Relaxed surfaces of SrSc4O6 (Cmcm)

Miller indices refer to the conventional cell with roughly a = 3.2 Å, b = 10.5 Å, c = 16.2 Å. A slab's termination, or an adsorbate's site, needn't be the most stable one. Unless it was free, the lattice is the bulk crystal's, which may come from another functional.

A (130) slab with Cl added as an adsorbate (ClO48Sc32Sr8), relaxed in RPBE with the first 58 atoms held:
89
Lattice="7.1648 0 0 0 16.3304 0 0 0 25.0721" pbc="T T F"
Sr 1.122 4.083 6.282
O 3.602 4.083 6.406
O 6.279 2.451 6.842
O 6.279 5.715 6.842
Sc 4.223 2.26 7.065
Sc 4.223 5.906 7.065
O 2.116 1.318 7.412
O 2.116 6.847 7.412
Sc 7.044 0.733 7.605
Sc 7.044 7.432 7.605
O 4.961 0.022 7.761
O 4.961 8.143 7.761
Sc 2.848 8.769 8.007
Sc 2.848 15.727 8.007
O 0.667 9.387 8.194
O 0.667 15.108 8.194
Sc 5.738 10.302 8.483
Sr 1.787 12.248 8.513
Sc 5.738 14.194 8.483
O 3.656 10.575 8.672
O 6.427 12.248 8.663
O 3.656 13.92 8.672
O 1.5 4.083 8.754
Sr 6.244 4.083 8.847
O 4.162 2.544 9.122
O 4.162 5.621 9.122
Sc 2.047 2.207 9.392
Sc 2.047 5.959 9.392
O 7.135 1.394 9.663
O 7.135 6.771 9.663
Sc 4.992 0.687 9.885
Sc 4.992 7.479 9.885
O 2.836 0 10.097
O 2.836 8.165 10.097
Sc 0.681 8.852 10.309
Sc 0.681 15.644 10.309
O 5.702 9.559 10.532
O 5.702 14.936 10.532
Sc 3.611 10.323 10.803
Sc 3.611 14.173 10.803
O 1.486 10.656 11.042
O 1.486 13.84 11.042
Sr 4.054 4.083 11.205
O 6.523 4.083 11.28
O 4.149 12.248 11.293
Sr 6.619 12.248 11.367
O 2.022 2.49 11.53
O 2.022 5.675 11.53
Sc 7.061 2.158 11.769
Sc 7.061 6.007 11.769
O 4.971 1.394 12.041
O 4.971 6.771 12.041
Sc 2.827 0.687 12.263
Sc 2.827 7.479 12.263
O 0.672 0 12.475
O 0.672 8.165 12.475
Sc 5.681 8.852 12.687
Sc 5.681 15.644 12.687
O 3.535 9.565 12.924
O 3.531 14.915 12.914
Sc 1.451 10.333 13.178
Sc 1.459 14.1 13.181
O 6.495 10.702 13.454
O 6.51 13.782 13.451
Sr 4.421 12.236 13.724
O 6.993 5.762 13.835
O 1.999 12.226 13.819
O 7.019 2.41 13.94
O 4.234 4.082 13.959
Sc 4.929 2.119 14.078
Sc 4.924 6.036 14.062
Sr 1.692 4.139 14.277
O 2.895 6.967 14.327
O 2.827 1.213 14.413
Sc 0.667 0.585 14.54
Sc 0.659 7.465 14.696
O 5.707 8.151 14.818
O 5.706 16.311 14.818
Sc 3.608 8.911 14.966
Sc 3.632 15.588 14.957
O 1.361 9.448 15.176
O 1.401 14.991 15.154
Sc 6.461 10.41 15.492
Sc 6.446 14.056 15.514
O 4.394 13.867 15.728
O 4.394 10.601 15.751
O 7.071 12.23 16.165
Sr 2.386 12.285 16.288
Cl 1.012 5.95 16.75

A (130) slab with Cl added as an adsorbate (ClO48Sc32Sr8), relaxed in RPBE with the first 58 atoms held:
89
Lattice="7.1648 0 0 0 16.3304 0 0 0 25.0721" pbc="T T F"
Sr 1.122 4.083 6.282
O 3.602 4.083 6.406
O 6.279 2.451 6.842
O 6.279 5.715 6.842
Sc 4.223 2.26 7.065
Sc 4.223 5.906 7.065
O 2.116 1.318 7.412
O 2.116 6.847 7.412
Sc 7.044 0.733 7.605
Sc 7.044 7.432 7.605
O 4.961 0.022 7.761
O 4.961 8.143 7.761
Sc 2.848 8.769 8.007
Sc 2.848 15.727 8.007
O 0.667 9.387 8.194
O 0.667 15.108 8.194
Sc 5.738 10.302 8.483
Sr 1.787 12.248 8.513
Sc 5.738 14.194 8.483
O 3.656 10.575 8.672
O 6.427 12.248 8.663
O 3.656 13.92 8.672
O 1.5 4.083 8.754
Sr 6.244 4.083 8.847
O 4.162 2.544 9.122
O 4.162 5.621 9.122
Sc 2.047 2.207 9.392
Sc 2.047 5.959 9.392
O 7.135 1.394 9.663
O 7.135 6.771 9.663
Sc 4.992 0.687 9.885
Sc 4.992 7.479 9.885
O 2.836 0 10.097
O 2.836 8.165 10.097
Sc 0.681 8.852 10.309
Sc 0.681 15.644 10.309
O 5.702 9.559 10.532
O 5.702 14.936 10.532
Sc 3.611 10.323 10.803
Sc 3.611 14.173 10.803
O 1.486 10.656 11.042
O 1.486 13.84 11.042
Sr 4.054 4.083 11.205
O 6.523 4.083 11.28
O 4.149 12.248 11.293
Sr 6.619 12.248 11.367
O 2.022 2.49 11.53
O 2.022 5.675 11.53
Sc 7.061 2.158 11.769
Sc 7.061 6.007 11.769
O 4.971 1.394 12.041
O 4.971 6.771 12.041
Sc 2.827 0.687 12.263
Sc 2.827 7.479 12.263
O 0.672 0 12.475
O 0.672 8.165 12.475
Sc 5.681 8.852 12.687
Sc 5.681 15.644 12.687
O 3.523 9.555 12.932
O 3.533 14.926 12.908
Sc 1.427 10.413 13.199
Sc 1.468 14.132 13.178
O 6.51 13.788 13.441
O 6.515 10.666 13.486
Sr 4.455 12.229 13.749
O 2.019 12.258 13.827
O 7.016 2.42 13.901
O 4.253 4.081 13.919
O 7.036 5.75 13.923
Sr 1.733 4.075 13.953
Sc 4.931 2.124 14.085
Sc 4.929 6.04 14.065
O 2.832 1.236 14.384
O 2.849 6.937 14.386
Sc 0.677 0.618 14.549
Sc 0.628 7.587 14.53
O 5.667 8.1 14.765
O 5.722 16.301 14.822
Sc 3.615 8.907 14.962
Sc 3.613 15.593 14.962
O 1.465 9.47 15.073
O 1.385 15.031 15.167
Sc 6.441 14.138 15.48
Sc 6.44 10.456 15.744
O 4.383 10.615 15.728
O 4.381 13.888 15.73
O 7.058 12.323 16.129
Sr 2.364 12.224 16.318
Cl 7.003 9.305 17.85
